Relaxed surfaces of Sc2CoBiCaI4 (R3m)

Miller indices refer to the conventional cell with roughly a = 4.4 Å, c = 52.0 Å. A slab's termination, or an adsorbate's site, needn't be the most stable one. Unless it was free, the lattice is the bulk crystal's, which may come from another functional.

A (0001) slab (1 Bi, 1 Ca, 1 Co, 4 I and 2 Sc atoms), relaxed in r2SCAN+rVV10 with the first 2 atoms held:
9
Lattice="4.363 0 0 -2.1815 3.7784 0 0 0 28.8567" pbc="T T F"
I 2.181 1.259 14.563
Sc 0 0 16.275
I 0 0 7.502
Ca 2.181 1.259 9.323
I 0 2.519 11.146
Co 2.181 1.259 17.254
Bi 0 2.519 17.987
Sc 2.181 1.259 19.65
I 0 0 21.35

A (11-20) slab (5 Bi, 5 Ca, 5 Co, 20 I and 10 Sc atoms), relaxed in r2SCAN+rVV10 with the first 9 atoms held:
45
Lattice="7.5569 0 0 2.519 17.2741 0 0 0 23.7459" pbc="T T F"
I 7.557 1.015 11.873
Sc 2.519 2.727 11.873
Co 7.557 3.706 11.873
Bi 5.038 4.439 11.873
Sc 7.557 6.101 11.873
I 2.519 7.799 11.873
I 5.038 11.236 11.873
Ca 2.519 13.054 11.873
I 7.557 14.878 11.873
I 0.258 1.123 7.092
Bi 4.954 4.332 7.261
I 2.178 7.512 7.34
I 4.946 11.363 7.311
I 7.645 14.733 7.306
Sc 2.538 2.747 7.744
Ca 2.515 13.043 7.657
Co 7.508 3.609 7.752
Sc 7.326 5.958 7.834
Sc 3.804 6.104 9.527
Sc 6.321 2.783 9.642
Ca 6.297 13.05 9.553
I 3.848 0.988 9.702
Co 3.77 3.713 9.683
I 8.8 11.194 9.698
I 3.793 14.911 9.687
Bi 1.295 4.47 9.779
I 6.209 7.858 9.756
I 3.848 0.988 14.044
Bi 1.295 4.47 13.967
I 6.209 7.858 13.99
I 8.8 11.194 14.048
Sc 6.321 2.783 14.104
Co 3.77 3.713 14.062
I 3.793 14.911 14.059
Sc 3.804 6.104 14.219
Ca 6.297 13.05 14.193
Sc 7.326 5.958 15.911
Sc 2.538 2.747 16.002
Co 7.508 3.609 15.994
Ca 2.515 13.043 16.089
I 2.178 7.512 16.406
I 4.946 11.363 16.435
I 7.645 14.733 16.44
Bi 4.954 4.332 16.485
I 0.258 1.123 16.654

A (0001) slab (1 Bi, 1 Ca, 1 Co, 4 I and 2 Sc atoms), relaxed in r2SCAN+rVV10 with the first 2 atoms held:
9
Lattice="4.363 0 0 -2.1815 3.7784 0 0 0 28.8823" pbc="T T F"
Sc 0 0 12.596
I 0 2.519 14.293
I 0 0 7.505
Sc 0 2.519 9.223
Co 0 0 10.203
Bi 2.181 1.259 10.933
I 2.181 1.259 17.748
Ca 0 2.519 19.571
I 0 0 21.391

A (0 1 -1 11) slab (4 Bi, 4 Ca, 4 Co, 16 I and 8 Sc atoms), relaxed in r2SCAN+rVV10 with the first 17 atoms held:
36
Lattice="4.363 0 0 2.1815 22.1435 0 0 0 29.0893" pbc="T T F"
Co 2.181 0.527 12.141
Sc 2.181 21.119 12.511
I 2.181 5.296 12.737
I 2.181 9.553 12.922
Ca 4.363 11.76 13.077
I 2.181 13.97 13.235
I 2.181 18.208 13.405
Sc 2.181 2.396 13.64
Bi 4.363 21.667 14.565
Co 2.181 20.307 15.089
Sc 4.363 18.755 15.459
I 4.363 2.932 15.684
I 4.363 7.189 15.87
Ca 2.181 9.396 16.025
I 4.363 11.606 16.183
I 4.363 15.844 16.353
Sc 4.363 0.032 16.587
I 4.363 0.649 7.625
Bi 2.181 4.178 8.68
Co 4.363 2.896 9.189
Sc 2.181 1.252 9.488
I 4.363 16.38 9.784
I 4.363 12.082 9.94
Ca 2.181 14.355 10.184
I 4.363 20.517 10.518
Sc 4.363 4.672 10.688
Bi 4.363 1.856 11.604
Bi 2.181 19.375 17.495
Co 4.363 17.927 18.022
Sc 2.181 16.689 18.472
I 2.181 0.427 18.677
Ca 4.363 6.76 18.909
I 2.181 9.041 19.168
I 2.181 4.739 19.323
Sc 4.363 19.566 19.627
I 2.181 19.323 21.569

A (0 1 -1 11) slab (4 Bi, 4 Ca, 4 Co, 16 I and 8 Sc atoms), relaxed in r2SCAN+rVV10 with the first 17 atoms held:
36
Lattice="4.363 0 0 2.1815 22.1435 0 0 0 29.0893" pbc="T T F"
Co 2.181 0.527 12.141
Sc 2.181 21.119 12.511
I 2.181 5.296 12.737
I 2.181 9.553 12.922
Ca 4.363 11.76 13.077
I 2.181 13.97 13.235
I 2.181 18.208 13.405
Sc 2.181 2.396 13.64
Bi 4.363 21.667 14.565
Co 2.181 20.307 15.089
Sc 4.363 18.755 15.459
I 4.363 2.932 15.684
I 4.363 7.189 15.87
Ca 2.181 9.396 16.025
I 4.363 11.606 16.183
I 4.363 15.844 16.353
Sc 4.363 0.032 16.587
I 4.363 0.654 7.625
Bi 2.181 4.184 8.676
Co 4.363 2.903 9.194
Sc 2.181 1.257 9.488
I 4.363 16.383 9.789
I 4.363 12.084 9.941
Ca 2.181 14.356 10.182
I 4.363 20.519 10.518
Sc 4.363 4.676 10.686
Bi 4.363 1.858 11.604
Bi 2.181 19.377 17.495
Co 4.363 17.923 18.014
Sc 2.181 16.692 18.474
I 2.181 0.417 18.684
Ca 4.363 6.76 18.908
I 2.181 9.039 19.171
I 2.181 4.739 19.329
Sc 4.363 19.544 19.631
I 2.181 19.204 21.561

A (1 0 -1 10) slab (4 Bi, 4 Ca, 4 Co, 16 I and 8 Sc atoms), relaxed in r2SCAN+rVV10 with the first 17 atoms held:
36
Lattice="4.363 0 0 0 21.3781 0 0 0 29.3023" pbc="T T F"
Sc 0 0.719 12.633
Bi 2.181 2.845 12.642
I 2.181 19.972 12.624
Sc 0 4.93 12.68
I 2.181 7.044 12.698
Ca 0 13.516 12.655
I 0 16.474 13.616
Co 0 2.995 14.092
I 2.181 12.789 14.744
I 0 0.82 15.677
Sc 2.181 2.945 15.686
Bi 0 5.071 15.695
Sc 2.181 7.156 15.734
Ca 2.181 15.743 15.708
I 0 9.27 15.751
I 2.181 18.7 16.669
Co 2.181 5.221 17.145
I 0 10.995 7.461
Ca 2.181 11.221 9.516
Bi 0 0.722 9.594
I 0 4.957 9.649
Sc 2.181 2.789 9.684
I 2.181 14.161 10.506
Co 2.181 0.838 10.969
I 0 10.527 11.681
I 0 15.053 17.853
Bi 2.181 7.335 18.633
I 2.181 3.076 18.77
Sc 0 5.198 18.76
Sc 0 9.486 18.849
Ca 0 17.992 18.83
I 2.181 11.376 19.341
Co 0 7.567 20.14
I 2.181 18.208 20.894
Sc 2.181 7.746 21.45
I 0 5.542 21.878
